Relaxed structures: Fm-3m SrTe(100) on Fm-3m RbBr(100)

5 cells of SrTe(100) on 5 of RbBr(100), with [03-1] along [01-3]; the film is strained by +2.6% and +2.6% in the plane and −0.6% along its normal. The learned potential PET-MAD placed the film on the substrate, for up to three pairs of terminations. DFT then relaxed up to 6 Å on each side of the interface, with the rest of the substrate held and the rest of the film rigid, and the same atoms of each slab alone.

The interface (30 Br, 30 Rb, 30 Sr and 30 Te atoms), relaxed in r2SCAN+rVV10:
120
Lattice="4.8483 9.6966 0 -9.6966 4.8483 0 0 0 50.4" pbc="T T F"
Rb -2.424 2.425 6.529
Br -4.849 4.847 6.528
Br -0.001 4.847 6.528
Rb -7.272 7.273 6.529
Rb -2.424 7.273 6.529
Rb 2.424 7.273 6.529
Br -4.85 9.696 6.528
Br -0.001 9.696 6.528
Br 4.847 9.696 6.528
Rb -2.424 12.121 6.529
Rb -9.685 4.857 9.943
Rb -4.837 4.857 9.943
Rb 0.011 4.857 9.943
Rb -4.837 9.705 9.943
Rb 0.011 9.705 9.943
Br -2.429 2.424 9.951
Br -7.277 7.273 9.951
Br -2.429 7.273 9.951
Br 2.419 7.273 9.951
Br -2.429 12.121 9.951
Br 0 0 13.383
Rb -2.424 2.424 13.383
Br -4.848 4.848 13.383
Br 0 4.848 13.383
Rb -7.272 7.272 13.383
Rb -2.424 7.272 13.383
Rb 2.424 7.272 13.383
Br -4.848 9.697 13.383
Br 0 9.697 13.383
Rb -2.424 12.121 13.383
Rb 0 0 16.811
Br -2.424 2.424 16.811
Rb -4.848 4.848 16.811
Rb 0 4.848 16.811
Br -7.272 7.272 16.811
Br -2.424 7.272 16.811
Br 2.424 7.272 16.811
Rb -4.848 9.697 16.811
Rb 0 9.697 16.811
Br -2.424 12.121 16.811
Br 0.002 4.802 20.198
Rb -2.416 7.249 20.167
Rb 2.396 7.272 20.19
Br -0.012 9.717 20.189
Rb -2.443 2.423 20.273
Br -9.657 4.849 20.292
Br -4.918 4.834 20.289
Rb -7.269 7.298 20.304
Br -4.861 9.688 20.253
Rb -2.441 12.069 20.31
Br -2.355 7.246 23.421
Br 2.344 7.28 23.476
Rb -0.056 4.803 23.641
Rb 0.04 9.696 23.632
Br -2.475 2.45 23.67
Rb -4.906 4.935 23.709
Rb -4.872 9.675 23.718
Rb -4.802 14.459 23.686
Br -7.255 7.376 23.997
Br -2.463 11.933 23.99
Te -3.367 7.582 27.249
Te -0.424 3.735 27.286
Te -7.206 4.698 27.274
Sr -6.76 8.021 27.261
Te 0.56 10.471 27.286
Sr -2.811 11.062 27.251
Te -6.198 11.468 27.255
Sr 0.067 7.114 27.415
Sr -3.756 4.164 27.47
Sr 3.903 10.022 27.511
Sr -0.393 3.724 30.621
Sr -7.201 4.684 30.604
Te 0.066 7.107 30.635
Sr -3.351 7.618 30.58
Te -6.732 8.067 30.6
Sr 0.521 10.491 30.623
Te -2.834 10.995 30.593
Sr -6.215 11.434 30.588
Te -3.803 4.19 30.655
Te 3.935 10.016 30.672
Te -0.418 3.711 33.932
Sr -3.812 4.196 33.932
Te -7.206 4.681 33.932
Sr 0.067 7.105 33.932
Te -3.327 7.59 33.932
Sr -6.721 8.075 33.932
Sr 3.945 10.014 33.932
Te 0.551 10.499 33.932
Sr -2.842 10.984 33.932
Te -6.236 11.469 33.932
Sr -0.418 3.711 37.251
Te -3.812 4.196 37.251
Sr -7.206 4.681 37.251
Te 0.067 7.105 37.251
Sr -3.327 7.59 37.251
Te -6.721 8.075 37.251
Te 3.945 10.014 37.251
Sr 0.551 10.499 37.251
Te -2.842 10.984 37.251
Sr -6.236 11.469 37.251
Te -0.414 3.713 40.537
Te -7.201 4.683 40.537
Te -3.323 7.592 40.537
Te 0.556 10.501 40.537
Te -6.232 11.471 40.537
Sr -3.802 4.201 40.577
Sr 0.077 7.11 40.577
Sr -6.711 8.079 40.577
Sr 3.956 10.019 40.577
Sr -2.832 10.988 40.577
Sr -0.411 3.713 43.769
Sr -7.199 4.683 43.769
Sr -3.32 7.592 43.769
Sr 0.559 10.501 43.769
Sr -6.229 11.47 43.769
Te -3.806 4.199 43.892
Te 0.073 7.108 43.892
Te -6.715 8.078 43.892
Te 3.951 10.017 43.892
Te -2.837 10.987 43.892

The strained slab of Fm-3m SrTe(100) alone (30 Sr and 30 Te atoms), relaxed in r2SCAN+rVV10:
60
Lattice="4.8483 9.6966 0 -9.6966 4.8483 0 0 0 30.24" pbc="T T F"
Te -0.417 3.712 6.82
Te -7.205 4.682 6.82
Te -3.326 7.591 6.82
Te 0.553 10.5 6.82
Te -6.235 11.47 6.82
Sr -3.81 4.195 6.942
Sr 0.069 7.104 6.942
Sr -6.719 8.074 6.942
Sr 3.947 10.013 6.942
Sr -2.84 10.983 6.942
Sr -0.419 3.71 10.134
Sr -7.207 4.68 10.134
Sr -3.328 7.589 10.134
Sr 0.55 10.498 10.134
Sr -6.237 11.467 10.134
Te -3.813 4.196 10.174
Te 0.065 7.105 10.174
Te -6.722 8.075 10.174
Te 3.944 10.014 10.174
Te -2.844 10.984 10.174
Te -0.423 3.709 13.46
Sr -3.817 4.194 13.46
Te -7.211 4.679 13.46
Sr 0.062 7.103 13.46
Te -3.332 7.588 13.46
Sr -6.726 8.073 13.46
Sr 3.941 10.012 13.46
Te 0.547 10.497 13.46
Sr -2.847 10.982 13.46
Te -6.241 11.467 13.46
Sr -0.423 3.709 16.778
Te -3.817 4.194 16.778
Sr -7.211 4.679 16.778
Te 0.062 7.103 16.778
Sr -3.332 7.588 16.778
Te -6.726 8.073 16.778
Te 3.941 10.012 16.778
Sr 0.547 10.497 16.778
Te -2.847 10.982 16.778
Sr -6.241 11.467 16.778
Te -0.418 3.712 20.065
Sr -3.807 4.199 20.105
Te -7.206 4.681 20.065
Sr 0.072 7.108 20.105
Te -3.327 7.59 20.065
Sr -6.716 8.078 20.105
Sr 3.951 10.017 20.105
Te 0.551 10.499 20.065
Sr -2.837 10.986 20.105
Te -6.236 11.469 20.065
Sr -0.416 3.711 23.297
Sr -7.203 4.681 23.297
Sr -3.325 7.59 23.297
Sr 0.554 10.499 23.297
Sr -6.234 11.469 23.297
Te -3.811 4.197 23.42
Te 0.068 7.106 23.42
Te -6.72 8.076 23.42
Te 3.946 10.015 23.42
Te -2.841 10.985 23.42
